Relaxed structures from a DFT study of the C11b MoSi2(110) / 2.8 Cl atoms per nm² / C11b MoSi2(110) junction

They can include metastable forms and reference structures, such as a clean host or a free molecule. Learned potentials proposed many of the starting structures, and made any amorphous part.

The stack (Cl2Mo39Si78), relaxed in r2SCAN under constraints:
119
Lattice="9.0347 0 0 4.4961 7.8366 0 0 0 36" pbc="T T F"
Si 1.114 0.645 6.5
Si 5.632 0.645 6.5
Mo 3.383 1.959 6.5
Mo 7.9 1.959 6.5
Si 5.651 3.273 6.5
Si 10.168 3.273 6.5
Si 3.362 4.564 6.5
Si 7.88 4.564 6.5
Mo 5.631 5.877 6.5
Mo 10.148 5.877 6.5
Si 7.899 7.191 6.5
Si 12.417 7.191 6.5
Mo 0 0 8.764
Mo 4.517 0 8.764
Si 2.268 1.314 8.764
Si 6.786 1.314 8.764
Si 4.497 2.604 8.764
Si 9.014 2.604 8.764
Mo 2.248 3.918 8.764
Mo 6.765 3.918 8.764
Si 4.516 5.232 8.764
Si 9.034 5.232 8.764
Si 6.745 6.523 8.764
Si 11.262 6.523 8.764
Si 5.627 0.636 11.047
Si 1.13 0.653 11.034
Mo 3.379 1.961 11.019
Mo 7.895 1.965 11.035
Si 5.642 3.269 11.015
Si 10.169 3.269 11.042
Si 3.355 4.568 11.021
Si 7.886 4.572 11.026
Mo 5.637 5.873 10.986
Mo 10.149 5.875 11.019
Si 12.396 7.186 11.03
Si 7.89 7.191 11.059
Mo 9.022 0.012 13.177
Si 4.525 5.26 13.155
Si 6.753 1.299 13.295
Si 4.482 2.612 13.271
Si 9.033 2.624 13.298
Mo 2.276 3.942 13.306
Mo 6.769 3.902 13.263
Si 9.031 5.249 13.282
Si 6.715 6.505 13.331
Mo 8.997 7.832 13.297
Si 2.235 1.285 13.39
Si 11.299 6.548 13.413
Si 5.615 2.987 15.457
Si 7.975 4.573 15.525
Cl 0.071 0.023 15.609
Si 5.672 0.516 15.597
Mo 3.4 2.003 15.597
Mo 7.838 2.053 15.601
Si 10.135 3.108 15.603
Si 3.061 4.511 15.62
Mo 10.064 5.874 15.599
Si 7.813 7.251 15.59
Cl 5.237 5.225 16.048
Si 2.178 1.369 17.783
Mo 6.668 4.004 17.841
Si 11.227 6.611 17.775
Mo 4.464 0.047 17.913
Si 6.708 1.357 17.882
Si 4.434 2.634 17.893
Si 8.954 2.69 17.888
Mo 11.232 3.975 17.934
Si 8.971 5.295 17.866
Mo 8.964 0.086 18.044
Si 6.74 6.666 18.003
Si 4.3 5.349 18.169
Si 7.815 4.627 20.143
Si 1.075 0.717 20.172
Si 5.576 0.7 20.153
Mo 3.328 2.017 20.18
Mo 7.831 2.03 20.158
Si 5.588 3.325 20.165
Si 10.097 3.321 20.161
Si 3.27 4.594 20.244
Mo 5.583 5.924 20.201
Mo 10.084 5.929 20.177
Si 7.855 7.255 20.18
Si 12.33 7.254 20.178
Mo 4.459 0.058 22.443
Mo 8.973 0.059 22.44
Si 2.207 1.371 22.44
Si 6.723 1.372 22.43
Si 4.442 2.659 22.431
Si 8.952 2.664 22.433
Mo 6.706 3.973 22.443
Mo 11.219 3.973 22.45
Si 8.97 5.287 22.423
Si 6.691 6.583 22.45
Si 11.199 6.583 22.438
Si 4.458 5.292 22.454
Si 1.054 0.704 24.702
Si 5.571 0.704 24.702
Mo 3.322 2.018 24.702
Mo 7.839 2.018 24.702
Si 5.59 3.332 24.702
Si 10.108 3.332 24.702
Si 3.302 4.622 24.702
Si 7.819 4.622 24.702
Mo 5.57 5.936 24.702
Mo 10.087 5.936 24.702
Si 7.838 7.25 24.702
Si 12.356 7.25 24.702
Mo 4.457 0.059 26.966
Mo 8.974 0.059 26.966
Si 2.208 1.372 26.966
Si 6.725 1.372 26.966
Si 4.436 2.663 26.966
Si 8.954 2.663 26.966
Mo 6.705 3.977 26.966
Mo 11.222 3.977 26.966
Si 4.456 5.291 26.966
Si 8.973 5.291 26.966
Si 6.684 6.581 26.966
Si 11.202 6.581 26.966

The stack (Cl2Mo39Si78), relaxed in r2SCAN under constraints:
119
Lattice="9.0347 0 0 4.4961 7.8366 0 0 0 36" pbc="T T F"
Si 1.114 0.645 6.5
Si 5.632 0.645 6.5
Mo 3.383 1.959 6.5
Mo 7.9 1.959 6.5
Si 5.651 3.273 6.5
Si 10.168 3.273 6.5
Si 3.362 4.564 6.5
Si 7.88 4.564 6.5
Mo 5.631 5.877 6.5
Mo 10.148 5.877 6.5
Si 7.899 7.191 6.5
Si 12.417 7.191 6.5
Mo 0 0 8.764
Mo 4.517 0 8.764
Si 2.268 1.314 8.764
Si 6.786 1.314 8.764
Si 4.497 2.604 8.764
Si 9.014 2.604 8.764
Mo 2.248 3.918 8.764
Mo 6.765 3.918 8.764
Si 4.516 5.232 8.764
Si 9.034 5.232 8.764
Si 6.745 6.523 8.764
Si 11.262 6.523 8.764
Si 1.115 0.642 11.028
Si 5.636 0.644 11.033
Mo 3.375 1.954 11.02
Mo 7.896 1.966 11.045
Si 5.651 3.278 11.013
Si 10.167 3.268 11.033
Si 3.371 4.571 11.039
Si 7.876 4.566 11.013
Mo 5.633 5.874 11.016
Mo 10.157 5.882 11.019
Si 7.889 7.188 11.039
Si 12.419 7.189 11.028
Si 4.491 2.578 13.189
Si 9.06 5.224 13.189
Mo 0 0 13.275
Si 2.261 1.313 13.303
Si 6.785 1.296 13.326
Si 9.03 2.597 13.326
Mo 2.269 3.917 13.301
Mo 6.763 3.923 13.264
Si 4.537 5.265 13.326
Si 6.706 6.522 13.325
Si 11.267 6.528 13.303
Mo 9.004 7.818 13.301
Si 1.143 0.519 15.569
Si 5.729 0.479 15.569
Mo 7.996 1.794 15.57
Mo 3.462 1.973 15.57
Si 10.264 3.106 15.569
Cl 5.55 3.338 15.571
Si 3.271 4.657 15.57
Cl 7.874 4.684 15.57
Mo 10.097 5.815 15.57
Si 12.511 7.104 15.569
Si 7.864 7.317 15.57
Si 2.262 1.312 17.835
Si 6.785 1.295 17.813
Si 9.031 2.596 17.813
Mo 2.27 3.917 17.839
Si 4.537 5.266 17.813
Si 6.706 6.522 17.814
Si 11.267 6.527 17.835
Mo 9.004 7.817 17.839
Mo 0 -0.001 17.865
Mo 6.763 3.922 17.874
Si 4.49 2.577 17.951
Si 9.061 5.224 17.95
Si 1.116 0.642 20.111
Si 5.636 0.643 20.106
Mo 3.375 1.953 20.12
Mo 7.896 1.966 20.092
Si 5.65 3.276 20.127
Si 10.168 3.268 20.106
Si 3.371 4.57 20.101
Si 7.877 4.566 20.127
Mo 5.633 5.873 20.124
Mo 10.157 5.881 20.12
Si 7.889 7.187 20.101
Si 12.419 7.188 20.111
Mo 9.033 0.003 22.376
Si 2.264 1.311 22.385
Si 6.785 1.312 22.374
Si 4.497 2.602 22.38
Si 9.016 2.604 22.374
Mo 2.249 3.917 22.374
Mo 6.768 3.914 22.376
Si 4.516 5.231 22.378
Si 9.036 5.231 22.38
Si 6.746 6.523 22.378
Si 11.267 6.525 22.385
Mo 9.013 7.835 22.374
Si 1.115 0.644 24.64
Si 5.632 0.644 24.64
Mo 3.383 1.958 24.64
Mo 7.901 1.958 24.64
Si 5.652 3.271 24.64
Si 10.169 3.271 24.64
Si 3.363 4.562 24.64
Si 7.88 4.562 24.64
Mo 5.632 5.876 24.64
Mo 10.149 5.876 24.64
Si 7.9 7.19 24.64
Si 12.417 7.19 24.64
Si 2.269 1.312 26.904
Si 6.787 1.312 26.904
Si 4.498 2.603 26.904
Si 9.015 2.603 26.904
Mo 2.249 3.917 26.904
Mo 6.766 3.917 26.904
Si 4.517 5.231 26.904
Si 9.035 5.231 26.904
Si 6.746 6.521 26.904
Si 11.263 6.521 26.904
Mo 4.497 7.835 26.904
Mo 9.014 7.835 26.904

The stack (Cl2Mo43Si86), relaxed in r2SCAN under constraints:
131
Lattice="9.0347 0 0 4.4961 7.8366 0 0 0 36" pbc="T T F"
Si 1.114 0.645 6.5
Si 5.632 0.645 6.5
Mo 3.383 1.959 6.5
Mo 7.9 1.959 6.5
Si 5.651 3.273 6.5
Si 10.168 3.273 6.5
Si 3.362 4.564 6.5
Si 7.88 4.564 6.5
Mo 5.631 5.877 6.5
Mo 10.148 5.877 6.5
Si 7.899 7.191 6.5
Si 12.417 7.191 6.5
Mo 0 0 8.764
Mo 4.517 0 8.764
Si 2.268 1.314 8.764
Si 6.786 1.314 8.764
Si 4.497 2.604 8.764
Si 9.014 2.604 8.764
Mo 2.248 3.918 8.764
Mo 6.765 3.918 8.764
Si 4.516 5.232 8.764
Si 9.034 5.232 8.764
Si 6.745 6.523 8.764
Si 11.262 6.523 8.764
Si 1.114 0.647 11.025
Si 5.635 0.649 11.018
Mo 3.382 1.959 11.029
Mo 7.897 1.964 11.028
Si 5.65 3.272 11.03
Si 10.164 3.271 11.018
Si 3.362 4.563 11.023
Si 7.881 4.565 11.03
Mo 5.633 5.874 11.028
Mo 10.149 5.878 11.029
Si 7.9 7.191 11.023
Si 12.415 7.192 11.025
Mo 4.526 0.005 13.283
Si 2.257 1.311 13.302
Si 6.787 1.312 13.292
Si 4.501 2.604 13.298
Si 9.015 2.602 13.292
Mo 6.761 3.927 13.311
Mo 11.274 3.913 13.283
Si 4.515 5.237 13.277
Si 9.032 5.228 13.298
Si 6.742 6.527 13.277
Si 11.27 6.531 13.302
Mo 4.498 7.833 13.28
Mo 7.9 1.96 15.539
Si 3.354 4.537 15.453
Mo 5.628 5.882 15.531
Si 7.926 7.185 15.453
Si 1.074 0.646 15.591
Si 5.635 0.652 15.568
Mo 3.372 1.941 15.564
Si 5.649 3.256 15.591
Si 10.161 3.273 15.568
Si 7.895 4.557 15.591
Mo 10.169 5.878 15.564
Si 12.436 7.227 15.59
Si 6.88 1.228 17.834
Si 2.232 1.441 17.834
Si 4.593 2.44 17.834
Si 9.042 2.48 17.834
Mo 6.86 3.755 17.834
Mo 2.327 3.934 17.834
Si 9.129 5.067 17.834
Cl 4.415 5.299 17.833
Cl 6.738 6.645 17.834
Si 11.17 6.617 17.834
Mo 8.961 7.776 17.834
Si 1.074 0.646 20.077
Si 5.635 0.652 20.1
Mo 3.372 1.941 20.103
Mo 7.9 1.96 20.129
Si 5.65 3.257 20.077
Si 10.162 3.273 20.1
Si 7.895 4.557 20.077
Mo 5.628 5.883 20.138
Mo 10.169 5.878 20.103
Si 12.436 7.227 20.077
Si 3.355 4.538 20.214
Si 7.926 7.185 20.215
Mo 4.526 0.005 22.384
Si 2.257 1.311 22.365
Si 6.787 1.312 22.375
Si 4.501 2.604 22.37
Si 9.015 2.603 22.375
Mo 6.761 3.927 22.356
Mo 11.274 3.914 22.384
Si 4.515 5.237 22.391
Si 9.032 5.229 22.37
Si 6.742 6.527 22.391
Si 11.271 6.531 22.365
Mo 4.498 7.833 22.387
Si 1.114 0.647 24.642
Si 5.636 0.649 24.649
Mo 3.382 1.959 24.638
Mo 7.897 1.964 24.64
Si 5.65 3.273 24.638
Si 10.164 3.271 24.649
Si 3.362 4.563 24.644
Si 7.881 4.565 24.638
Mo 5.633 5.874 24.64
Mo 10.149 5.878 24.638
Si 7.9 7.192 24.644
Si 12.415 7.192 24.642
Mo 0 0 26.904
Mo 4.517 0 26.904
Si 2.269 1.314 26.904
Si 6.786 1.314 26.904
Si 4.497 2.605 26.904
Si 9.014 2.605 26.904
Mo 2.248 3.918 26.904
Mo 6.765 3.918 26.904
Si 4.517 5.232 26.904
Si 9.034 5.232 26.904
Si 6.745 6.523 26.904
Si 11.262 6.523 26.904
Si 1.114 0.645 29.168
Si 5.632 0.645 29.168
Mo 3.383 1.959 29.168
Mo 7.9 1.959 29.168
Si 5.651 3.273 29.168
Si 10.169 3.273 29.168
Si 3.362 4.564 29.168
Si 7.88 4.564 29.168
Mo 5.631 5.878 29.168
Mo 10.148 5.878 29.168
Si 7.899 7.191 29.168
Si 12.417 7.191 29.168

The stack (Cl2Mo39Si78), relaxed in r2SCAN under constraints:
119
Lattice="9.0347 0 0 4.4961 7.8366 0 0 0 36" pbc="T T F"
Si 1.114 0.645 6.5
Si 5.632 0.645 6.5
Mo 3.383 1.959 6.5
Mo 7.9 1.959 6.5
Si 5.651 3.273 6.5
Si 10.168 3.273 6.5
Si 3.362 4.564 6.5
Si 7.88 4.564 6.5
Mo 5.631 5.877 6.5
Mo 10.148 5.877 6.5
Si 7.899 7.191 6.5
Si 12.417 7.191 6.5
Mo 0 0 8.764
Mo 4.517 0 8.764
Si 2.268 1.314 8.764
Si 6.786 1.314 8.764
Si 4.497 2.604 8.764
Si 9.014 2.604 8.764
Mo 2.248 3.918 8.764
Mo 6.765 3.918 8.764
Si 4.516 5.232 8.764
Si 9.034 5.232 8.764
Si 6.745 6.523 8.764
Si 11.262 6.523 8.764
Si 1.119 0.652 11.022
Si 5.636 0.653 11.029
Mo 3.389 1.955 11.028
Si 5.648 3.278 11.038
Si 10.167 3.271 11.044
Si 3.361 4.563 11.033
Si 7.885 4.556 11.027
Mo 5.619 5.879 10.991
Mo 10.143 5.883 11.039
Si 7.914 7.197 11.006
Si 12.413 7.189 11.019
Mo 7.904 1.959 11.05
Si 6.734 6.539 13.104
Mo 4.51 0.007 13.319
Si 2.26 1.328 13.303
Si 6.798 1.296 13.291
Si 4.505 2.63 13.296
Si 9.013 2.626 13.35
Mo 2.258 3.912 13.294
Mo 6.758 3.917 13.266
Si 9.038 5.194 13.33
Si 4.499 5.25 13.273
Si 11.278 6.513 13.294
Mo 4.522 7.821 13.293
Si 5.832 0.545 15.575
Si 1.08 0.675 15.576
Mo 7.923 1.858 15.577
Mo 3.406 1.996 15.576
Si 5.713 2.963 15.575
Si 10.095 3.344 15.575
Si 3.337 4.565 15.576
Cl 6.452 4.995 15.577
Mo 10.182 5.903 15.576
Si 12.554 7.083 15.576
Cl 8.022 7.158 15.58
Mo 4.508 0.007 17.833
Si 2.26 1.328 17.848
Si 9.013 2.625 17.8
Si 9.039 5.192 17.822
Si 6.798 1.296 17.86
Si 4.505 2.63 17.854
Mo 2.259 3.913 17.859
Mo 6.758 3.916 17.887
Si 4.498 5.251 17.879
Si 11.278 6.512 17.857
Mo 4.522 7.821 17.86
Si 6.732 6.538 18.052
Si 1.12 0.651 20.131
Si 5.638 0.653 20.124
Mo 3.39 1.954 20.124
Mo 7.904 1.958 20.1
Si 5.647 3.277 20.113
Si 10.167 3.27 20.105
Si 3.363 4.563 20.12
Si 7.885 4.556 20.125
Mo 10.143 5.883 20.112
Si 7.913 7.196 20.148
Si 12.412 7.187 20.133
Mo 5.619 5.878 20.166
Mo 4.521 0 22.386
Mo 9.032 0.005 22.39
Si 2.268 1.315 22.391
Si 6.787 1.315 22.388
Si 4.5 2.605 22.389
Si 9.017 2.605 22.388
Mo 6.768 3.913 22.387
Mo 11.28 3.918 22.384
Si 4.51 5.228 22.407
Si 9.034 5.228 22.39
Si 6.745 6.523 22.399
Si 11.263 6.522 22.39
Si 1.114 0.645 24.652
Si 5.631 0.645 24.652
Mo 3.383 1.959 24.652
Mo 7.9 1.959 24.652
Si 5.651 3.272 24.652
Si 10.168 3.272 24.652
Si 3.362 4.563 24.652
Si 7.879 4.563 24.652
Mo 5.631 5.877 24.652
Mo 10.148 5.877 24.652
Si 7.899 7.191 24.652
Si 12.416 7.191 24.652
Mo 0 -0.001 26.916
Mo 4.517 -0.001 26.916
Si 2.268 1.313 26.916
Si 6.786 1.313 26.916
Si 4.497 2.604 26.916
Si 9.014 2.604 26.916
Mo 2.248 3.918 26.916
Mo 6.765 3.918 26.916
Si 4.516 5.232 26.916
Si 9.034 5.232 26.916
Si 6.745 6.522 26.916
Si 11.262 6.522 26.916

The stack (Cl2Mo43Si86), relaxed in r2SCAN under constraints:
131
Lattice="9.0347 0 0 4.4961 7.8366 0 0 0 36" pbc="T T F"
Si 1.114 0.645 6.5
Si 5.632 0.645 6.5
Mo 3.383 1.959 6.5
Mo 7.9 1.959 6.5
Si 5.651 3.273 6.5
Si 10.168 3.273 6.5
Si 3.362 4.564 6.5
Si 7.88 4.564 6.5
Mo 5.631 5.877 6.5
Mo 10.148 5.877 6.5
Si 7.899 7.191 6.5
Si 12.417 7.191 6.5
Mo 0 0 8.764
Mo 4.517 0 8.764
Si 2.268 1.314 8.764
Si 6.786 1.314 8.764
Si 4.497 2.604 8.764
Si 9.014 2.604 8.764
Mo 2.248 3.918 8.764
Mo 6.765 3.918 8.764
Si 4.516 5.232 8.764
Si 9.034 5.232 8.764
Si 6.745 6.523 8.764
Si 11.262 6.523 8.764
Si 1.114 0.648 11.026
Si 5.638 0.649 11.009
Mo 3.38 1.964 11.029
Mo 7.902 1.959 11.032
Si 5.649 3.272 11.027
Si 10.165 3.272 11.027
Si 3.361 4.562 11.028
Si 7.88 4.562 11.025
Mo 5.627 5.877 11.03
Mo 10.151 5.872 11.027
Si 7.899 7.19 11.017
Si 12.416 7.191 11.026
Si 2.262 1.32 13.291
Si 6.785 1.313 13.296
Si 4.501 2.599 13.302
Si 9.016 2.606 13.31
Mo 6.758 3.922 13.292
Mo 11.278 3.919 13.316
Si 4.51 5.224 13.293
Si 9.028 5.226 13.285
Si 6.731 6.517 13.268
Si 11.266 6.526 13.283
Mo 4.501 7.831 13.305
Mo 9.025 7.834 13.25
Si 7.912 7.174 15.364
Si 5.649 0.625 15.537
Mo 3.391 1.96 15.529
Si 1.11 0.683 15.595
Mo 7.889 1.964 15.557
Si 5.643 3.246 15.561
Si 10.17 3.25 15.615
Si 7.888 4.548 15.567
Si 3.35 4.58 15.556
Mo 5.639 5.868 15.582
Mo 10.122 5.891 15.556
Si 12.401 7.2 15.558
Cl 3.692 0.879 17.84
Si 6.81 1.311 17.839
Si 9.088 2.531 17.84
Si 4.434 2.911 17.839
Mo 6.742 3.882 17.84
Mo 11.259 4.017 17.839
Si 9.068 5.2 17.84
Si 4.315 5.33 17.84
Cl 6.622 6.549 17.84
Si 11.124 6.629 17.84
Mo 13.494 7.809 17.84
Si 5.649 0.625 20.143
Si 1.109 0.683 20.084
Mo 7.889 1.964 20.122
Si 5.643 3.246 20.118
Si 10.17 3.25 20.064
Si 7.888 4.548 20.113
Si 3.35 4.58 20.123
Mo 5.639 5.868 20.097
Mo 10.122 5.891 20.123
Si 12.401 7.2 20.121
Mo 3.39 1.96 20.15
Si 7.911 7.174 20.315
Si 2.262 1.32 22.388
Si 6.785 1.313 22.383
Si 4.5 2.599 22.377
Si 9.015 2.606 22.369
Mo 6.758 3.922 22.387
Mo 11.278 3.919 22.363
Si 4.51 5.224 22.387
Si 9.028 5.226 22.394
Si 6.73 6.517 22.411
Si 11.266 6.526 22.396
Mo 4.5 7.83 22.375
Mo 9.025 7.834 22.429
Mo 3.379 1.964 24.65
Mo 7.902 1.959 24.647
Mo 5.626 5.877 24.649
Si 1.113 0.648 24.654
Si 5.637 0.649 24.67
Si 5.648 3.272 24.652
Si 10.165 3.272 24.652
Si 3.36 4.562 24.652
Si 7.88 4.562 24.654
Mo 10.15 5.872 24.653
Si 7.898 7.19 24.663
Si 12.416 7.191 24.653
Mo -0.001 0 26.915
Mo 4.517 0 26.915
Si 2.268 1.314 26.915
Si 6.785 1.314 26.915
Si 4.496 2.605 26.915
Si 9.014 2.605 26.915
Mo 2.247 3.918 26.915
Mo 6.765 3.918 26.915
Si 4.516 5.232 26.915
Si 9.033 5.232 26.915
Si 6.744 6.523 26.915
Si 11.262 6.523 26.915
Si 1.113 0.645 29.179
Si 5.631 0.645 29.179
Mo 3.382 1.959 29.179
Mo 7.899 1.959 29.179
Si 5.65 3.273 29.179
Si 10.168 3.273 29.179
Si 3.361 4.564 29.179
Si 7.879 4.564 29.179
Mo 5.63 5.878 29.179
Mo 10.147 5.878 29.179
Si 7.898 7.191 29.179
Si 12.416 7.191 29.179

One of the parted halves (Cl2Mo23Si46), relaxed in r2SCAN with the first 24 atoms held:
71
Lattice="9.0347 0 0 4.4961 7.8366 0 0 0 36" pbc="T T F"
Mo -0.001 0 26.906
Mo 4.517 0 26.906
Si 2.268 1.314 26.906
Si 6.785 1.314 26.906
Si 4.496 2.605 26.906
Si 9.013 2.605 26.906
Mo 2.247 3.918 26.906
Mo 6.765 3.918 26.906
Si 4.516 5.232 26.906
Si 9.033 5.232 26.906
Si 6.744 6.523 26.906
Si 11.261 6.523 26.906
Si 1.113 0.645 29.17
Si 5.631 0.645 29.17
Mo 3.382 1.959 29.17
Mo 7.899 1.959 29.17
Si 5.65 3.273 29.17
Si 10.168 3.273 29.17
Si 3.361 4.564 29.17
Si 7.879 4.564 29.17
Mo 5.63 5.877 29.17
Mo 10.147 5.877 29.17
Si 7.898 7.191 29.17
Si 12.416 7.191 29.17
Cl 10.251 5.439 16.129
Cl 5.773 5.944 16.242
Si 7.004 1.358 17.786
Mo 0.152 0.037 17.863
Si 2.242 1.508 17.888
Si 4.449 2.704 17.902
Si 9.001 2.664 17.913
Mo 6.767 3.947 17.932
Mo 11.268 3.963 17.975
Si 9.017 5.192 17.993
Si 4.394 5.312 18.057
Si 5.631 0.597 20.043
Si 12.379 7.195 19.976
Si 1.159 0.6 20.056
Mo 3.402 1.948 20.135
Mo 7.891 1.95 20.139
Si 5.655 3.251 20.092
Si 10.149 3.251 20.112
Si 3.314 4.595 20.146
Si 7.828 4.591 20.122
Mo 5.613 5.865 20.187
Mo 10.089 5.874 20.189
Si 7.9 7.186 20.16
Si 6.773 1.304 22.35
Mo 4.513 0.011 22.411
Mo 9.029 0.003 22.383
Si 2.26 1.306 22.368
Si 4.508 2.604 22.379
Si 9.012 2.602 22.376
Mo 2.25 3.908 22.391
Mo 6.765 3.914 22.408
Si 4.514 5.233 22.359
Si 9.027 5.232 22.363
Si 6.747 6.53 22.394
Si 11.27 6.537 22.371
Si 1.114 0.648 24.631
Si 5.636 0.649 24.637
Si 5.646 3.271 24.641
Si 10.163 3.27 24.637
Si 3.366 4.567 24.631
Si 7.884 4.567 24.637
Si 7.898 7.192 24.638
Si 12.414 7.19 24.632
Mo 3.38 1.963 24.659
Mo 7.899 1.959 24.654
Mo 5.631 5.88 24.658
Mo 10.151 5.875 24.656

One of the parted halves (Cl2Mo23Si46), relaxed in r2SCAN with the first 24 atoms held:
71
Lattice="9.0347 0 0 4.4961 7.8366 0 0 0 36" pbc="T T F"
Si 1.114 0.645 6.5
Si 5.632 0.645 6.5
Mo 3.383 1.959 6.5
Mo 7.9 1.959 6.5
Si 5.651 3.273 6.5
Si 10.168 3.273 6.5
Si 3.362 4.564 6.5
Si 7.88 4.564 6.5
Mo 5.631 5.877 6.5
Mo 10.148 5.877 6.5
Si 7.899 7.191 6.5
Si 12.417 7.191 6.5
Mo 0 0 8.764
Mo 4.517 0 8.764
Si 2.268 1.314 8.764
Si 6.786 1.314 8.764
Si 4.497 2.604 8.764
Si 9.014 2.604 8.764
Mo 2.248 3.918 8.764
Mo 6.765 3.918 8.764
Si 4.516 5.232 8.764
Si 9.034 5.232 8.764
Si 6.745 6.523 8.764
Si 11.262 6.523 8.764
Si 1.119 0.648 11.033
Si 5.637 0.649 11.033
Mo 3.382 1.964 11.014
Mo 7.9 1.959 11.016
Si 5.649 3.272 11.038
Si 10.163 3.27 11.033
Si 3.367 4.566 11.039
Si 7.881 4.563 11.039
Mo 5.633 5.877 11.012
Mo 10.15 5.874 11.011
Si 7.899 7.19 11.032
Si 12.412 7.189 11.029
Mo 9.03 0.002 13.261
Si 2.265 1.309 13.307
Si 6.77 1.308 13.321
Si 4.512 2.605 13.299
Si 9.011 2.604 13.293
Mo 6.765 3.912 13.287
Mo 11.274 3.926 13.279
Si 4.515 5.231 13.31
Si 9.022 5.23 13.302
Si 6.752 6.522 13.276
Si 11.267 6.534 13.291
Mo 9.02 7.828 13.259
Si 1.113 0.588 15.548
Mo 3.349 1.911 15.482
Mo 7.887 1.957 15.531
Si 3.365 4.507 15.524
Mo 5.611 5.869 15.483
Mo 10.147 5.901 15.535
Si 7.895 7.195 15.511
Si 5.588 0.67 15.631
Si 10.139 3.268 15.559
Si 7.862 4.626 15.614
Si 12.399 7.206 15.577
Si 5.636 3.24 15.693
Si 4.523 5.089 17.613
Si 2.224 1.323 17.678
Mo 2.277 3.886 17.696
Mo 4.523 7.825 17.736
Si 9.056 2.563 17.758
Mo 6.871 4.033 17.808
Si 9.186 5.114 17.781
Si 11.321 6.435 17.766
Si 6.928 1.48 17.88
Cl 5.752 5.98 19.427
Cl 3.049 2.271 19.542

One of the parted halves (ClMo23Si46), relaxed in r2SCAN with the first 24 atoms held:
70
Lattice="9.0347 0 0 4.4961 7.8366 0 0 0 36" pbc="T T F"
Mo -0.001 0 26.906
Mo 4.517 0 26.906
Si 2.268 1.314 26.906
Si 6.785 1.314 26.906
Si 4.496 2.605 26.906
Si 9.013 2.605 26.906
Mo 2.247 3.918 26.906
Mo 6.765 3.918 26.906
Si 4.516 5.232 26.906
Si 9.033 5.232 26.906
Si 6.744 6.523 26.906
Si 11.261 6.523 26.906
Si 1.113 0.645 29.17
Si 5.631 0.645 29.17
Mo 3.382 1.959 29.17
Mo 7.899 1.959 29.17
Si 5.65 3.273 29.17
Si 10.168 3.273 29.17
Si 3.361 4.564 29.17
Si 7.879 4.564 29.17
Mo 5.63 5.877 29.17
Mo 10.147 5.877 29.17
Si 7.898 7.191 29.17
Si 12.416 7.191 29.17
Cl 10.274 5.357 16.074
Si 6.938 1.37 17.809
Mo 0.081 0.053 17.897
Si 2.204 1.443 17.89
Si 8.996 2.632 17.929
Si 4.473 2.736 17.932
Mo 11.278 3.921 17.946
Mo 6.783 3.956 17.968
Si 9.023 5.191 17.97
Si 4.499 5.303 17.953
Si 5.633 0.594 20.033
Si 12.385 7.176 19.991
Si 1.146 0.597 20.067
Mo 3.4 1.943 20.137
Mo 7.881 1.952 20.139
Si 10.159 3.25 20.103
Si 5.652 3.263 20.115
Si 3.342 4.599 20.08
Si 7.838 4.599 20.128
Mo 5.62 5.866 20.195
Mo 10.101 5.868 20.181
Si 7.907 7.19 20.165
Mo 4.513 0.006 22.409
Mo 9.025 0.009 22.389
Si 2.259 1.307 22.368
Si 6.771 1.302 22.352
Si 4.504 2.603 22.378
Si 9.012 2.605 22.377
Mo 2.249 3.909 22.387
Mo 6.766 3.91 22.411
Si 4.51 5.235 22.352
Si 9.031 5.231 22.361
Si 6.742 6.528 22.397
Si 11.271 6.533 22.369
Si 1.114 0.648 24.631
Si 5.637 0.648 24.638
Si 5.645 3.271 24.64
Si 10.165 3.271 24.633
Si 3.366 4.567 24.628
Si 7.885 4.567 24.638
Si 7.897 7.192 24.638
Si 12.413 7.19 24.633
Mo 3.381 1.962 24.66
Mo 7.899 1.96 24.656
Mo 5.63 5.879 24.658
Mo 10.151 5.876 24.657

One of the parted halves (Cl2Mo23Si46), relaxed in r2SCAN with the first 24 atoms held:
71
Lattice="9.0347 0 0 4.4961 7.8366 0 0 0 36" pbc="T T F"
Si 1.114 0.645 6.5
Si 5.632 0.645 6.5
Mo 3.383 1.959 6.5
Mo 7.9 1.959 6.5
Si 5.651 3.273 6.5
Si 10.168 3.273 6.5
Si 3.362 4.564 6.5
Si 7.88 4.564 6.5
Mo 5.631 5.877 6.5
Mo 10.148 5.877 6.5
Si 7.899 7.191 6.5
Si 12.417 7.191 6.5
Mo 0 0 8.764
Mo 4.517 0 8.764
Si 2.268 1.314 8.764
Si 6.786 1.314 8.764
Si 4.497 2.604 8.764
Si 9.014 2.604 8.764
Mo 2.248 3.918 8.764
Mo 6.765 3.918 8.764
Si 4.516 5.232 8.764
Si 9.034 5.232 8.764
Si 6.745 6.523 8.764
Si 11.262 6.523 8.764
Si 1.114 0.648 11.039
Si 5.637 0.648 11.034
Mo 3.381 1.963 11.011
Mo 7.9 1.959 11.016
Si 5.647 3.271 11.03
Si 10.163 3.27 11.033
Si 3.367 4.567 11.039
Si 7.885 4.567 11.033
Mo 5.632 5.88 11.013
Mo 10.152 5.875 11.014
Si 7.898 7.192 11.031
Si 12.414 7.19 11.038
Mo 4.513 0.011 13.259
Mo 9.029 0.003 13.288
Si 2.26 1.306 13.302
Si 6.773 1.304 13.32
Si 4.509 2.604 13.292
Si 9.013 2.602 13.294
Mo 2.251 3.908 13.279
Mo 6.765 3.914 13.262
Si 4.515 5.233 13.311
Si 9.028 5.232 13.307
Si 6.748 6.53 13.276
Si 11.27 6.537 13.299
Mo 3.403 1.947 15.536
Mo 7.891 1.95 15.532
Si 3.315 4.595 15.525
Si 7.829 4.591 15.548
Mo 5.613 5.865 15.484
Mo 10.089 5.874 15.481
Si 7.901 7.186 15.512
Si 1.16 0.601 15.614
Si 5.632 0.597 15.623
Si 5.655 3.251 15.579
Si 10.15 3.251 15.559
Si 12.38 7.196 15.694
Si 4.391 5.316 17.616
Mo 6.767 3.948 17.738
Mo 11.268 3.963 17.697
Si 9.017 5.194 17.677
Mo 0.154 0.038 17.808
Si 2.243 1.508 17.782
Si 4.447 2.708 17.768
Si 9.002 2.668 17.757
Si 7.008 1.361 17.886
Cl 5.784 5.926 19.428
Cl 10.253 5.439 19.539
